Relaxed structures: Cr3Si on Cd2SeTe(110)

The contact is strained to fit the semiconductor's face, in one or more orientations, and the learned potential PET-MAD chose the terminations. DFT then relaxed each cell, with the semiconductor's middle held.

A periodic cell with two interfaces (Cd20Cr44Se12Si16Te10), relaxed in r2SCAN:
102
Lattice="4.5008 6.3242 0 -4.5008 6.3242 0 0.1661 -2.3388 35.4493" pbc="T T T"
Cd 0 6.213 0
Te -2.25 7.905 0
Te 2.25 7.905 0
Cd 0 12.537 0
Cd -2.25 3.273 2.25
Cd 2.25 3.273 2.25
Se 0 4.744 2.25
Se 0 11.068 2.25
Cd 0 -0.111 4.5
Cd 0 6.213 4.5
Te -2.25 7.905 4.5
Te 2.25 7.905 4.5
Se -0.013 4.72 6.686
Se -0.013 11.044 6.686
Cd -2.264 3.275 6.787
Cd 2.237 3.275 6.787
Cd 0.008 -0.078 8.871
Cd 0.008 6.247 8.871
Te -2.269 7.929 9.058
Te 2.232 7.929 9.058
Se -0.28 4.723 11.023
Se -0.28 11.047 11.023
Cd -2.101 8.502 11.801
Cd 2.4 8.502 11.801
Cr -3.29 4.685 12.945
Cr 1.211 4.685 12.945
Cr -1.141 5.929 13.038
Cr 3.36 5.93 13.038
Si 1.137 0.605 13.707
Si 1.137 6.929 13.707
Si -1.043 3.734 13.812
Si -1.043 10.058 13.812
Cr -1.08 1.325 14.415
Cr 1.196 3.048 14.423
Cr -1.08 7.65 14.415
Cr 1.196 9.372 14.423
Cr 0.07 -0.976 15.326
Cr 0.07 5.348 15.326
Cr -2.197 5.354 15.323
Cr 2.304 5.354 15.323
Cr 1.178 1.379 16.07
Cr -1.053 2.99 16.102
Cr 1.178 7.704 16.07
Cr -1.053 9.314 16.102
Si -1.07 0.623 16.857
Si -3.309 3.75 16.859
Si 1.192 3.75 16.859
Si -1.07 6.948 16.857
Cr -1.062 4.544 17.669
Cr 3.439 4.544 17.669
Cr -3.32 6.156 17.656
Cr 1.18 6.156 17.656
Cr -2.193 2.188 18.453
Cr 0.065 2.19 18.467
Cr 2.308 2.188 18.453
Cr 0.065 8.514 18.467
Cr -3.308 4.548 19.251
Cr 1.193 4.548 19.251
Cr -1.066 6.157 19.256
Cr 3.435 6.157 19.256
Si 1.184 0.62 20.035
Si 1.184 6.944 20.035
Si -1.055 3.751 20.054
Si 3.446 3.751 20.054
Cr -1.069 1.394 20.819
Cr 1.203 2.984 20.823
Cr -1.069 7.718 20.819
Cr 1.203 9.308 20.823
Cr 0.062 -0.973 21.578
Cr -2.208 5.345 21.563
Cr 2.293 5.345 21.563
Cr 0.062 5.351 21.578
Cr 1.186 1.344 22.466
Cr -1.036 3.063 22.517
Cr 1.186 7.668 22.466
Cr -1.036 9.387 22.518
Si -1.142 0.574 23.106
Si -1.142 6.898 23.106
Si -3.251 3.785 23.165
Si 1.249 3.785 23.165
Cr -1.01 4.741 23.908
Cr 3.491 4.741 23.908
Cr -3.376 5.955 24.024
Cr 1.125 5.955 24.024
Se 0.167 1.835 24.744
Se 0.167 8.16 24.744
Te -2.09 5.584 26.366
Te 2.411 5.584 26.366
Cd 0.222 3.921 26.537
Cd 0.222 10.245 26.537
Se 0.199 2.391 28.729
Cd -2.036 7.275 28.701
Cd 2.465 7.275 28.701
Se 0.199 8.716 28.729
Cd 0.166 3.874 30.949
Te -2.084 5.566 30.949
Te 2.417 5.566 30.949
Cd 0.166 10.198 30.949
Se 0.166 2.405 33.199
Cd -2.084 7.259 33.199
Cd 2.416 7.259 33.199
Se 0.166 8.729 33.199

A periodic cell with two interfaces (Cd31Cr66Se21Si24Te15), relaxed in r2SCAN:
157
Lattice="4.5008 6.3242 0 -9.0015 6.3242 0 2.7267 2.7022 36.9038" pbc="T T T"
Te -2.25 1.58 0
Cd -4.501 6.213 0
Cd 0 6.213 0
Te -6.751 7.905 0
Te -2.25 7.905 0
Cd -4.501 12.537 0
Cd -2.25 3.273 2.25
Cd 2.25 3.273 2.25
Se -4.501 4.744 2.25
Se 0 4.744 2.25
Cd -2.25 9.598 2.25
Se -4.501 11.068 2.25
Cd -4.501 6.213 4.5
Cd 0 6.213 4.5
Cd 4.501 6.213 4.5
Te -6.751 7.905 4.5
Te -2.25 7.905 4.5
Te 2.25 7.905 4.5
Cd -2.231 3.285 6.746
Cd 2.201 3.264 6.74
Se -4.506 4.724 6.734
Se -4.534 11.008 6.706
Se -0.001 4.783 6.755
Cd -2.263 9.554 6.805
Cd 4.337 6.117 8.947
Cd -4.447 6.328 8.856
Cd 0.011 6.378 8.902
Te -6.876 7.783 8.907
Te 2.282 8.011 9.055
Te -2.232 8.013 9.154
Cd 2.007 3.346 10.959
Se -4.491 4.652 11.225
Se -0.009 4.995 11.218
Se -4.586 10.966 11.171
Cd -2.158 3.333 11.393
Cd -2.35 9.45 11.816
Se -4.669 7.757 11.923
Se 4.312 7.702 12.75
Cr 1.162 5.364 13.434
Cr -4.213 5.832 13.39
Cr -0.056 9.643 13.404
Cr -5.514 9.987 13.393
Cr 1.864 7.934 13.534
Cr -6.186 7.503 13.725
Si -0.38 7.224 14.114
Si 1.278 3.023 14.225
Si -2.454 4.074 14.21
Si 3.372 6.01 14.221
Si -1.826 11.384 14.215
Si -3.924 8.21 14.297
Cr -1.717 9.069 14.847
Cr -0.162 4.882 14.934
Cr -3.313 13.231 14.933
Cr -2.589 6.352 14.98
Cr 3.431 8.496 14.976
Cr -4.15 10.549 14.966
Cr -5.15 6.642 15.817
Cr 1.575 6.654 15.804
Cr -5.888 8.758 15.827
Cr 0.847 8.752 15.766
Cr 0.098 10.87 15.777
Cr 2.339 4.535 15.858
Cr -1.016 6.925 16.547
Cr 0.472 2.709 16.582
Cr -1.8 4.257 16.584
Cr 4.186 6.375 16.579
Cr -3.285 8.5 16.608
Cr -2.521 11.143 16.577
Si -7.05 7.177 17.347
Si -1.042 9.286 17.323
Si 0.446 5.074 17.367
Si -3.268 6.128 17.362
Si 2.707 8.229 17.363
Si -4.768 10.339 17.38
Cr 1.956 3.223 18.147
Cr 2.717 5.86 18.145
Cr 1.227 10.085 18.14
Cr 0.447 7.453 18.154
Cr -4.764 7.962 18.169
Cr -1.042 11.654 18.15
Cr -0.664 3.488 18.947
Cr -1.413 5.598 18.944
Cr 4.584 7.707 18.93
Cr -2.896 9.817 18.948
Cr -3.661 11.92 18.944
Cr -2.151 7.706 18.959
Cr 1.198 5.34 19.737
Cr -6.296 7.439 19.726
Cr 1.964 7.968 19.742
Cr -0.303 9.546 19.746
Cr -4.022 5.863 19.767
Cr -5.51 10.069 19.752
Si 1.204 2.968 20.51
Si 3.473 6.114 20.525
Si -0.314 7.173 20.548
Si -4.009 8.232 20.543
Si 1.96 10.34 20.54
Si -1.796 11.39 20.543
Cr -0.285 4.808 21.304
Cr 3.467 8.484 21.283
Cr -1.749 9.039 21.337
Cr -4.035 10.607 21.335
Cr -3.285 13.247 21.259
Cr -2.527 6.385 21.373
Cr 1.577 6.661 22.044
Cr -5.934 8.75 22.045
Cr 2.33 4.526 22.071
Cr -5.159 6.634 22.083
Cr 0.814 8.757 22.107
Cr 0.091 10.875 22.129
Cr 0.535 2.701 22.937
Cr -1.846 4.281 22.948
Cr 4.149 6.335 22.945
Cr -3.353 8.486 22.914
Cr -1 6.983 23.035
Cr -2.432 11.152 23.005
Si -2.586 13.475 23.55
Si 0.475 5.138 23.598
Si 2.726 8.194 23.577
Si -1.048 9.32 23.732
Si -4.819 10.3 23.665
Si -3.244 6.139 23.764
Cr -4.92 7.903 24.217
Cr 2.607 5.843 24.355
Cr 1.133 10.03 24.41
Cr 2.078 3.196 24.488
Cr 0.706 7.489 24.598
Cr -0.853 11.764 24.604
Se 3.921 9.813 25.067
Cd -3.794 11.895 25.59
Se -1.334 6.972 25.71
Se -1.879 13.966 26.162
Se 2.123 6.726 26.478
Te 0.401 10.72 27.157
Cd -1.637 8.829 27.711
Cd 2.639 8.926 28.014
Te -3.929 10.513 28.004
Te 0.337 4.32 28.072
Cd 2.638 2.87 28.473
Cd 0.555 12.161 29.925
Se -1.817 7.486 30.083
Cd 0.4 6.032 30.233
Se 2.678 7.419 30.241
Cd -4.044 12.328 30.161
Se -1.709 13.628 30.284
Te 0.476 4.283 32.404
Cd -6.275 8.915 32.404
Cd -1.774 8.915 32.404
Cd 2.727 8.915 32.404
Te -4.024 10.607 32.404
Te 0.476 10.607 32.404
Cd 0.476 5.976 34.654
Cd 4.977 5.976 34.654
Se -1.774 7.446 34.654
Se 2.727 7.446 34.654
Cd 0.476 12.3 34.654
Se -1.774 13.77 34.654
